Relaxed structures from a DFT study of SiCl2OC(CH3)(CHC(CH3)(O)) adsorbed on Co/Si-terminated CoSi(100)

They can include metastable forms and reference structures, such as a clean host or a free molecule. Learned potentials proposed many of the starting structures, and made any amorphous part.

A slab (5 C, 2 Cl, 64 Co, 7 H, 2 O and 65 Si atoms), relaxed in rev-vdW-DF2 with the first 64 atoms held:
145
Lattice="12.4992 0 0 0 12.4992 0 0 0 25" pbc="T T F"
Co 0 2.219 6
Co 6.25 2.219 6
Co 3.125 5.344 6
Co 9.374 5.344 6
Co 0 8.469 6
Co 6.25 8.469 6
Co 3.125 11.594 6
Co 9.374 11.594 6
Si 0.983 0 6.055
Si 7.232 0 6.055
Si 4.107 3.125 6.055
Si 10.357 3.125 6.055
Si 0.983 6.25 6.055
Si 7.232 6.25 6.055
Si 4.107 9.374 6.055
Si 10.357 9.374 6.055
Si 4.687 0.58 6.874
Si 10.937 0.58 6.874
Co 2.468 1.562 6.929
Co 8.718 1.562 6.929
Si 1.562 3.704 6.874
Si 7.812 3.704 6.874
Co 5.593 4.687 6.929
Co 11.842 4.687 6.929
Si 4.687 6.829 6.874
Si 10.937 6.829 6.874
Co 2.468 7.812 6.929
Co 8.718 7.812 6.929
Si 1.562 9.954 6.874
Si 7.812 9.954 6.874
Co 5.593 10.937 6.929
Co 11.842 10.937 6.929
Co 4.687 2.468 8.21
Co 10.937 2.468 8.21
Co 1.562 5.593 8.21
Co 7.812 5.593 8.21
Co 4.687 8.718 8.21
Co 10.937 8.718 8.21
Co 1.562 11.842 8.21
Co 7.812 11.842 8.21
Si 0.58 1.562 8.264
Si 6.829 1.562 8.264
Si 3.704 4.687 8.264
Si 9.954 4.687 8.264
Si 0.58 7.812 8.264
Si 6.829 7.812 8.264
Si 3.704 10.937 8.264
Si 9.954 10.937 8.264
Co 5.344 0 9.139
Co 11.594 0 9.139
Si 3.125 0.983 9.084
Si 9.374 0.983 9.084
Co 2.219 3.125 9.139
Co 8.469 3.125 9.139
Si 0 4.107 9.084
Si 6.25 4.107 9.084
Co 5.344 6.25 9.139
Co 11.594 6.25 9.139
Si 3.125 7.232 9.084
Si 9.374 7.232 9.084
Co 2.219 9.374 9.139
Co 8.469 9.374 9.139
Si 0 10.357 9.084
Si 6.25 10.357 9.084
Co 0.015 2.219 10.416
Co 6.261 2.218 10.426
Co 3.151 5.343 10.416
Co 9.393 5.351 10.424
Co 0.008 8.46 10.428
Co 6.263 8.467 10.427
Co 3.13 11.601 10.428
Co 9.383 11.588 10.427
Si 0.983 -0.001 10.499
Si 7.23 0.004 10.496
Si 4.112 3.129 10.493
Si 10.358 3.123 10.489
Si 0.989 6.256 10.472
Si 7.237 6.253 10.498
Si 4.107 9.375 10.492
Si 10.354 9.359 10.504
Si 4.685 0.572 11.312
Si 10.944 0.563 11.3
Co 8.736 1.541 11.31
Co 2.474 1.556 11.34
Si 1.592 3.696 11.28
Si 7.818 3.7 11.3
Co 5.615 4.665 11.313
Co 11.851 4.684 11.309
Si 4.7 6.819 11.302
Co 2.482 7.787 11.295
Co 8.73 7.784 11.33
Si 1.562 9.94 11.302
Si 7.813 9.953 11.295
Co 5.599 10.916 11.307
Co 11.853 10.901 11.317
Si 10.95 6.802 11.354
Co 4.728 2.492 12.608
Co 10.997 2.477 12.6
Co 1.616 5.591 12.56
Co 7.885 5.622 12.608
Co 4.733 8.742 12.61
Co 10.952 8.681 12.624
Co 1.605 11.849 12.623
Co 7.855 11.882 12.615
Si 9.996 4.694 12.813
Si 0.589 7.754 12.833
Si 9.986 10.914 12.849
Si 0.62 1.508 12.852
Si 6.856 1.561 12.854
Si 3.73 4.656 12.885
Si 6.862 7.8 12.864
Si 3.726 10.917 12.866
Co 8.471 3.085 13.401
Si 0.107 3.988 13.386
Co 5.337 6.2 13.409
Si 3.221 7.183 13.429
Co 2.195 9.304 13.399
Co 8.447 9.361 13.384
Co 11.586 12.436 13.409
Co 5.328 12.457 13.414
Si 3.214 0.963 13.518
Si 9.475 0.952 13.464
Co 2.206 3.047 13.505
Si 6.355 4.083 13.47
Si 0.079 10.284 13.465
Si 6.336 10.333 13.455
Co 11.691 6.046 13.604
Si 9.423 7.235 13.634
O 9.521 6.822 15.291
C 10.588 5.895 15.371
H 9.285 4.173 15.474
C 11.876 6.495 15.638
Si 1.905 3.335 15.671
H 11.873 7.582 15.754
C 10.135 4.619 16.027
C 0.595 5.873 16.003
H 10.935 3.877 16.12
O 0.724 4.564 16.108
H 2.697 6.352 16.051
H 1.597 7.772 16.159
C 1.739 6.723 16.446
Cl 0.974 1.786 16.732
Cl 3.593 3.809 16.83
H 9.756 4.876 17.032
H 1.815 6.661 17.546

A slab (5 C, 2 Cl, 64 Co, 7 H, 2 O and 65 Si atoms), relaxed in rev-vdW-DF2 with the first 64 atoms held:
145
Lattice="12.4992 0 0 0 12.4992 0 0 0 25" pbc="T T F"
Co 0 2.219 6
Co 6.25 2.219 6
Co 3.125 5.344 6
Co 9.374 5.344 6
Co 0 8.469 6
Co 6.25 8.469 6
Co 3.125 11.594 6
Co 9.374 11.594 6
Si 0.983 0 6.055
Si 7.232 0 6.055
Si 4.107 3.125 6.055
Si 10.357 3.125 6.055
Si 0.983 6.25 6.055
Si 7.232 6.25 6.055
Si 4.107 9.374 6.055
Si 10.357 9.374 6.055
Si 4.687 0.58 6.874
Si 10.937 0.58 6.874
Co 2.468 1.562 6.929
Co 8.718 1.562 6.929
Si 1.562 3.704 6.874
Si 7.812 3.704 6.874
Co 5.593 4.687 6.929
Co 11.842 4.687 6.929
Si 4.687 6.829 6.874
Si 10.937 6.829 6.874
Co 2.468 7.812 6.929
Co 8.718 7.812 6.929
Si 1.562 9.954 6.874
Si 7.812 9.954 6.874
Co 5.593 10.937 6.929
Co 11.842 10.937 6.929
Co 4.687 2.468 8.21
Co 10.937 2.468 8.21
Co 1.562 5.593 8.21
Co 7.812 5.593 8.21
Co 4.687 8.718 8.21
Co 10.937 8.718 8.21
Co 1.562 11.842 8.21
Co 7.812 11.842 8.21
Si 0.58 1.562 8.264
Si 6.829 1.562 8.264
Si 3.704 4.687 8.264
Si 9.954 4.687 8.264
Si 0.58 7.812 8.264
Si 6.829 7.812 8.264
Si 3.704 10.937 8.264
Si 9.954 10.937 8.264
Co 5.344 0 9.139
Co 11.594 0 9.139
Si 3.125 0.983 9.084
Si 9.374 0.983 9.084
Co 2.219 3.125 9.139
Co 8.469 3.125 9.139
Si 0 4.107 9.084
Si 6.25 4.107 9.084
Co 5.344 6.25 9.139
Co 11.594 6.25 9.139
Si 3.125 7.232 9.084
Si 9.374 7.232 9.084
Co 2.219 9.374 9.139
Co 8.469 9.374 9.139
Si 0 10.357 9.084
Si 6.25 10.357 9.084
Co 0.015 2.214 10.427
Co 6.267 2.224 10.419
Co 3.141 5.339 10.424
Co 9.398 5.362 10.432
Co 0.009 8.462 10.422
Co 6.265 8.474 10.427
Co 3.124 11.592 10.416
Co 9.39 11.589 10.42
Si 7.233 0.013 10.475
Si 4.113 3.122 10.49
Si 10.359 3.125 10.489
Si 0.985 6.245 10.494
Si 7.243 6.261 10.502
Si 4.103 9.374 10.483
Si 10.352 9.364 10.515
Si 0.98 12.493 10.502
Si 4.698 0.577 11.297
Si 10.944 0.566 11.297
Co 2.488 1.529 11.316
Co 8.728 1.545 11.302
Si 1.582 3.684 11.303
Si 7.82 3.696 11.305
Co 11.867 4.646 11.31
Co 5.61 4.661 11.311
Si 4.696 6.814 11.3
Si 10.96 6.817 11.304
Co 2.482 7.784 11.31
Si 1.562 9.945 11.304
Si 7.824 9.95 11.311
Co 5.581 10.94 11.292
Co 11.857 10.901 11.317
Co 8.729 7.814 11.414
Co 4.739 2.474 12.602
Co 10.989 2.488 12.604
Co 1.63 5.599 12.606
Co 7.868 5.601 12.598
Co 4.721 8.739 12.594
Co 10.966 8.703 12.639
Co 1.613 11.862 12.63
Co 7.843 11.869 12.564
Si 0.611 7.799 12.847
Si 6.854 7.809 12.813
Si 3.726 10.92 12.846
Si 9.96 10.899 12.85
Si 0.61 1.536 12.855
Si 6.855 1.529 12.883
Si 3.754 4.66 12.854
Si 9.987 4.679 12.862
Si 9.466 0.936 13.433
Co 2.237 3.053 13.416
Co 8.463 3.067 13.412
Co 5.347 6.2 13.408
Co 11.649 6.168 13.379
Co 2.211 9.321 13.405
Si 6.275 10.325 13.403
Co 11.574 12.442 13.399
Si 3.25 0.93 13.477
Si 0.122 4.043 13.458
Si 6.352 4.066 13.466
Si 3.227 7.194 13.464
Si 0.081 10.311 13.476
Co 5.369 12.389 13.497
Si 9.536 7.12 13.617
Co 8.347 9.408 13.596
O 9.015 7.184 15.241
C 8.128 8.273 15.347
H 6.387 6.994 15.449
C 8.763 9.536 15.652
Si 5.647 12.094 15.664
H 9.849 9.503 15.769
H 8.687 0.349 16.044
C 6.84 7.842 15.999
C 8.166 10.759 16.03
H 6.106 8.651 16.085
O 6.859 10.904 16.131
H 10.082 11.727 16.211
C 9.029 11.893 16.471
Cl 4.07 11.211 16.726
Cl 6.14 1.293 16.806
H 7.085 7.467 17.008
H 8.939 11.997 17.566

A slab (5 C, 2 Cl, 64 Co, 7 H, 2 O and 65 Si atoms), relaxed in rev-vdW-DF2 with the first 64 atoms held:
145
Lattice="12.4992 0 0 0 12.4992 0 0 0 25" pbc="T T F"
Co 0 2.219 6
Co 6.25 2.219 6
Co 3.125 5.344 6
Co 9.374 5.344 6
Co 0 8.469 6
Co 6.25 8.469 6
Co 3.125 11.594 6
Co 9.374 11.594 6
Si 0.983 0 6.055
Si 7.232 0 6.055
Si 4.107 3.125 6.055
Si 10.357 3.125 6.055
Si 0.983 6.25 6.055
Si 7.232 6.25 6.055
Si 4.107 9.374 6.055
Si 10.357 9.374 6.055
Si 4.687 0.58 6.874
Si 10.937 0.58 6.874
Co 2.468 1.562 6.929
Co 8.718 1.562 6.929
Si 1.562 3.704 6.874
Si 7.812 3.704 6.874
Co 5.593 4.687 6.929
Co 11.842 4.687 6.929
Si 4.687 6.829 6.874
Si 10.937 6.829 6.874
Co 2.468 7.812 6.929
Co 8.718 7.812 6.929
Si 1.562 9.954 6.874
Si 7.812 9.954 6.874
Co 5.593 10.937 6.929
Co 11.842 10.937 6.929
Co 4.687 2.468 8.21
Co 10.937 2.468 8.21
Co 1.562 5.593 8.21
Co 7.812 5.593 8.21
Co 4.687 8.718 8.21
Co 10.937 8.718 8.21
Co 1.562 11.842 8.21
Co 7.812 11.842 8.21
Si 0.58 1.562 8.264
Si 6.829 1.562 8.264
Si 3.704 4.687 8.264
Si 9.954 4.687 8.264
Si 0.58 7.812 8.264
Si 6.829 7.812 8.264
Si 3.704 10.937 8.264
Si 9.954 10.937 8.264
Co 5.344 0 9.139
Co 11.594 0 9.139
Si 3.125 0.983 9.084
Si 9.374 0.983 9.084
Co 2.219 3.125 9.139
Co 8.469 3.125 9.139
Si 0 4.107 9.084
Si 6.25 4.107 9.084
Co 5.344 6.25 9.139
Co 11.594 6.25 9.139
Si 3.125 7.232 9.084
Si 9.374 7.232 9.084
Co 2.219 9.374 9.139
Co 8.469 9.374 9.139
Si 0 10.357 9.084
Si 6.25 10.357 9.084
Co 0.026 2.232 10.425
Co 6.264 2.209 10.421
Co 9.396 5.339 10.434
Co 0.004 8.464 10.42
Co 6.261 8.464 10.415
Co 3.136 11.598 10.433
Co 9.383 11.592 10.422
Si 0.99 0 10.493
Si 4.108 3.12 10.493
Si 10.365 3.14 10.482
Co 3.116 5.329 10.451
Si 0.979 6.232 10.5
Si 7.24 6.242 10.487
Si 4.106 9.374 10.483
Si 10.353 9.386 10.479
Si 7.231 12.497 10.491
Si 4.706 0.555 11.3
Si 10.94 0.564 11.287
Co 8.732 1.538 11.305
Si 1.586 3.704 11.349
Si 7.824 3.689 11.299
Co 5.617 4.645 11.299
Si 4.718 6.811 11.267
Si 10.94 6.82 11.319
Co 2.476 7.776 11.324
Co 8.725 7.793 11.292
Si 1.583 9.949 11.324
Si 7.812 9.944 11.299
Co 5.603 10.898 11.312
Co 11.856 10.925 11.308
Co 2.477 1.573 11.353
Co 11.87 4.686 11.371
Co 4.744 2.455 12.603
Co 10.969 2.468 12.567
Co 7.869 5.613 12.612
Co 4.738 8.724 12.59
Co 10.947 8.761 12.593
Co 1.606 11.864 12.627
Co 7.851 11.859 12.606
Si 0.533 7.854 12.682
Si 0.611 1.539 12.771
Co 1.567 5.594 12.753
Si 6.864 1.532 12.86
Si 3.748 4.607 12.864
Si 9.984 4.683 12.852
Si 6.862 7.8 12.855
Si 3.712 10.861 12.875
Si 9.982 10.94 12.863
Co 8.466 3.072 13.407
Co 5.358 6.171 13.364
Si 3.299 7.115 13.376
Si 9.425 7.226 13.435
Co 8.454 9.339 13.406
Co 5.338 12.416 13.403
Co 11.582 12.469 13.425
Si 3.245 0.896 13.45
Si 9.457 0.942 13.454
Si 6.356 4.052 13.454
Co 11.61 6.228 13.53
Co 2.169 9.24 13.469
Si 0.061 10.348 13.466
Si 6.344 10.303 13.47
Co 2.249 3.052 13.626
Si 12.483 3.966 13.553
Si 1.106 6.148 14.901
O 12.067 3.414 15.218
H 11.922 0.674 15.425
C 2.503 3.862 15.528
C 1.778 2.612 15.653
H 4.459 4.763 15.723
Cl 1.911 8.071 15.701
C 0.372 2.519 15.751
H 4.445 2.988 15.926
O 1.805 5.03 15.906
Cl 11.676 6.417 15.911
H 2.331 1.769 16.076
C 3.885 3.911 16.127
C 12.205 1.328 16.313
H 11.252 1.588 16.792
H 0.346 0.734 16.974
H 3.795 4.061 17.217

A slab (5 C, 2 Cl, 64 Co, 7 H, 2 O and 65 Si atoms), relaxed in rev-vdW-DF2 with the first 64 atoms held:
145
Lattice="12.4992 0 0 0 12.4992 0 0 0 25" pbc="T T F"
Co 0 2.219 6
Co 6.25 2.219 6
Co 3.125 5.344 6
Co 9.374 5.344 6
Co 0 8.469 6
Co 6.25 8.469 6
Co 3.125 11.594 6
Co 9.374 11.594 6
Si 0.983 0 6.055
Si 7.232 0 6.055
Si 4.107 3.125 6.055
Si 10.357 3.125 6.055
Si 0.983 6.25 6.055
Si 7.232 6.25 6.055
Si 4.107 9.374 6.055
Si 10.357 9.374 6.055
Si 4.687 0.58 6.874
Si 10.937 0.58 6.874
Co 2.468 1.562 6.929
Co 8.718 1.562 6.929
Si 1.562 3.704 6.874
Si 7.812 3.704 6.874
Co 5.593 4.687 6.929
Co 11.842 4.687 6.929
Si 4.687 6.829 6.874
Si 10.937 6.829 6.874
Co 2.468 7.812 6.929
Co 8.718 7.812 6.929
Si 1.562 9.954 6.874
Si 7.812 9.954 6.874
Co 5.593 10.937 6.929
Co 11.842 10.937 6.929
Co 4.687 2.468 8.21
Co 10.937 2.468 8.21
Co 1.562 5.593 8.21
Co 7.812 5.593 8.21
Co 4.687 8.718 8.21
Co 10.937 8.718 8.21
Co 1.562 11.842 8.21
Co 7.812 11.842 8.21
Si 0.58 1.562 8.264
Si 6.829 1.562 8.264
Si 3.704 4.687 8.264
Si 9.954 4.687 8.264
Si 0.58 7.812 8.264
Si 6.829 7.812 8.264
Si 3.704 10.937 8.264
Si 9.954 10.937 8.264
Co 5.344 0 9.139
Co 11.594 0 9.139
Si 3.125 0.983 9.084
Si 9.374 0.983 9.084
Co 2.219 3.125 9.139
Co 8.469 3.125 9.139
Si 0 4.107 9.084
Si 6.25 4.107 9.084
Co 5.344 6.25 9.139
Co 11.594 6.25 9.139
Si 3.125 7.232 9.084
Si 9.374 7.232 9.084
Co 2.219 9.374 9.139
Co 8.469 9.374 9.139
Si 0 10.357 9.084
Si 6.25 10.357 9.084
Co 0.022 2.216 10.416
Co 6.267 2.216 10.432
Co 3.135 5.339 10.431
Co 9.385 5.349 10.413
Co 0.018 8.466 10.42
Co 6.258 8.477 10.429
Co 3.138 11.589 10.429
Co 9.389 11.592 10.431
Si 7.235 0.001 10.516
Si 4.112 3.124 10.5
Si 10.366 3.108 10.47
Si 0.99 6.252 10.495
Si 7.228 6.257 10.471
Si 4.103 9.377 10.498
Si 10.36 9.383 10.482
Si 0.984 12.491 10.492
Si 4.698 0.582 11.293
Si 10.943 0.552 11.305
Co 2.487 1.535 11.304
Si 1.575 3.691 11.305
Si 7.814 3.692 11.326
Co 5.61 4.665 11.314
Co 11.867 4.667 11.308
Si 4.686 6.822 11.302
Si 10.984 6.817 11.277
Co 2.478 7.785 11.322
Co 8.707 7.834 11.309
Si 1.565 9.935 11.312
Si 7.824 9.945 11.332
Co 5.606 10.906 11.331
Co 11.854 10.901 11.317
Co 8.724 1.564 11.351
Co 4.756 2.51 12.627
Co 10.999 2.462 12.575
Co 1.583 5.607 12.624
Co 7.843 5.636 12.576
Co 4.731 8.744 12.613
Co 10.974 8.697 12.584
Co 7.835 11.799 12.624
Co 1.602 11.861 12.613
Si 9.968 4.618 12.681
Si 0.609 1.533 12.844
Si 6.838 7.828 12.81
Si 6.902 1.554 12.923
Si 3.726 4.68 12.851
Si 0.58 7.75 12.921
Si 3.724 10.926 12.857
Si 9.976 10.874 12.88
Si 9.464 7.111 13.315
Si 3.228 0.95 13.449
Co 2.215 3.067 13.408
Co 5.334 6.21 13.41
Co 2.195 9.317 13.42
Co 11.576 12.435 13.416
Co 5.338 12.48 13.363
Si 9.466 0.931 13.475
Co 8.519 3.102 13.534
Si 0.095 4.027 13.483
Si 6.354 4.097 13.475
Co 11.51 6.07 13.53
Si 3.212 7.196 13.474
Si 0.088 10.306 13.467
Si 6.271 10.317 13.599
Co 8.512 9.242 13.66
O 6.324 10.141 15.308
Si 10.681 5.641 15.528
C 7.72 9.983 15.463
H 7.322 7.874 15.644
C 8.126 8.617 15.64
Cl 9.329 3.869 15.718
H 7.88 12.094 15.74
H 11.514 8.309 15.811
C 9.403 8.089 15.953
H 10.66 9.86 16.024
O 9.444 6.759 16.092
H 9.404 11.251 16.091
C 8.313 11.178 16.163
C 10.66 8.805 16.304
H 8.03 11.127 17.229
Cl 11.825 5.366 17.255
H 10.817 8.709 17.393

A slab (64 Co and 64 Si atoms), relaxed in rev-vdW-DF2 with the first 64 atoms held:
128
Lattice="12.4992 0 0 0 12.4992 0 0 0 20" pbc="T T F"
Co 0 2.219 6
Co 6.25 2.219 6
Co 3.125 5.344 6
Co 9.374 5.344 6
Co 0 8.469 6
Co 6.25 8.469 6
Co 3.125 11.594 6
Co 9.374 11.594 6
Si 0.983 0 6.055
Si 7.232 0 6.055
Si 4.107 3.125 6.055
Si 10.357 3.125 6.055
Si 0.983 6.25 6.055
Si 7.232 6.25 6.055
Si 4.107 9.374 6.055
Si 10.357 9.374 6.055
Si 4.687 0.58 6.874
Si 10.937 0.58 6.874
Co 2.468 1.562 6.929
Co 8.718 1.562 6.929
Si 1.562 3.704 6.874
Si 7.812 3.704 6.874
Co 5.593 4.687 6.929
Co 11.842 4.687 6.929
Si 4.687 6.829 6.874
Si 10.937 6.829 6.874
Co 2.468 7.812 6.929
Co 8.718 7.812 6.929
Si 1.562 9.954 6.874
Si 7.812 9.954 6.874
Co 5.593 10.937 6.929
Co 11.842 10.937 6.929
Co 4.687 2.468 8.21
Co 10.937 2.468 8.21
Co 1.562 5.593 8.21
Co 7.812 5.593 8.21
Co 4.687 8.718 8.21
Co 10.937 8.718 8.21
Co 1.562 11.842 8.21
Co 7.812 11.842 8.21
Si 0.58 1.562 8.264
Si 6.829 1.562 8.264
Si 3.704 4.687 8.264
Si 9.954 4.687 8.264
Si 0.58 7.812 8.264
Si 6.829 7.812 8.264
Si 3.704 10.937 8.264
Si 9.954 10.937 8.264
Co 5.344 0 9.139
Co 11.594 0 9.139
Si 3.125 0.983 9.084
Si 9.374 0.983 9.084
Co 2.219 3.125 9.139
Co 8.469 3.125 9.139
Si 0 4.107 9.084
Si 6.25 4.107 9.084
Co 5.344 6.25 9.139
Co 11.594 6.25 9.139
Si 3.125 7.232 9.084
Si 9.374 7.232 9.084
Co 2.219 9.374 9.139
Co 8.469 9.374 9.139
Si 0 10.357 9.084
Si 6.25 10.357 9.084
Co 0.012 2.216 10.427
Co 6.262 2.217 10.427
Co 3.137 5.341 10.427
Co 9.387 5.341 10.427
Co 0.013 8.466 10.427
Co 6.262 8.466 10.427
Co 3.137 11.591 10.427
Co 9.387 11.591 10.427
Si 0.984 -0.001 10.492
Si 7.234 -0.001 10.492
Si 4.109 3.124 10.492
Si 10.358 3.124 10.492
Si 0.984 6.248 10.492
Si 7.234 6.249 10.492
Si 4.109 9.373 10.492
Si 10.358 9.373 10.492
Si 4.694 0.572 11.303
Si 10.944 0.572 11.303
Co 2.486 1.538 11.312
Co 8.735 1.538 11.312
Si 1.569 3.696 11.303
Si 7.819 3.696 11.303
Co 5.611 4.663 11.312
Co 11.86 4.662 11.312
Si 4.694 6.821 11.303
Si 10.944 6.821 11.303
Co 2.485 7.787 11.312
Co 8.735 7.787 11.312
Si 1.569 9.946 11.303
Si 7.819 9.946 11.303
Co 5.61 10.912 11.312
Co 11.86 10.912 11.312
Co 4.735 2.491 12.611
Co 10.985 2.491 12.612
Co 1.61 5.616 12.611
Co 7.859 5.616 12.611
Co 4.735 8.741 12.612
Co 10.984 8.741 12.611
Co 1.609 11.866 12.611
Co 7.86 11.866 12.611
Si 0.609 1.546 12.837
Si 6.859 1.546 12.837
Si 3.734 4.67 12.837
Si 9.983 4.671 12.837
Si 0.609 7.795 12.837
Si 6.858 7.795 12.836
Si 3.733 10.92 12.837
Si 9.983 10.92 12.837
Co 2.213 3.075 13.408
Co 8.462 3.075 13.409
Co 5.337 6.2 13.409
Co 11.587 6.2 13.408
Co 2.213 9.325 13.408
Co 8.462 9.325 13.408
Co 5.338 12.45 13.408
Co 11.587 12.45 13.408
Si 3.223 0.948 13.473
Si 9.473 0.948 13.473
Si 0.098 4.073 13.473
Si 6.348 4.073 13.473
Si 3.223 7.198 13.473
Si 9.473 7.197 13.473
Si 0.098 10.322 13.473
Si 6.348 10.322 13.473
